Relaxed crystal structures

Fe2As (P4/nmm), relaxed in OFR2:
{"group": "P4/nmm", "origin": 1, "cell": {"a": 3.744, "c": 5.578}, "sites": [["Fe", "2a", 0, 0, 0], ["Fe", "2c", 0, 0.5, 0.2962], ["As", "2c", 0, 0.5, 0.7269]]}
